Relaxed crystal structures

PaCo12B6 (R-3m), relaxed in r2SCAN:
{"group": "R-3m", "cell": {"a": 9.367, "c": 7.28}, "sites": [["Pa", "3a", 0, 0, 0], ["Co", "18g", 0.3666, 0, 0.5], ["Co", "18h", 0.0899, 0.9101, 0.3632], ["B", "18h", 0.1488, 0.8512, 0.6206]]}

MnCo7 (I4/mmm), relaxed in r2SCAN:
{"group": "I4/mmm", "cell": {"a": 3.992, "c": 11.305}, "sites": [["Mn", "2a", 0, 0, 0], ["Co", "2b", 0, 0, 0.5], ["Co", "8g", 0, 0.5, 0.1278], ["Co", "4e", 0, 0, 0.253]]}
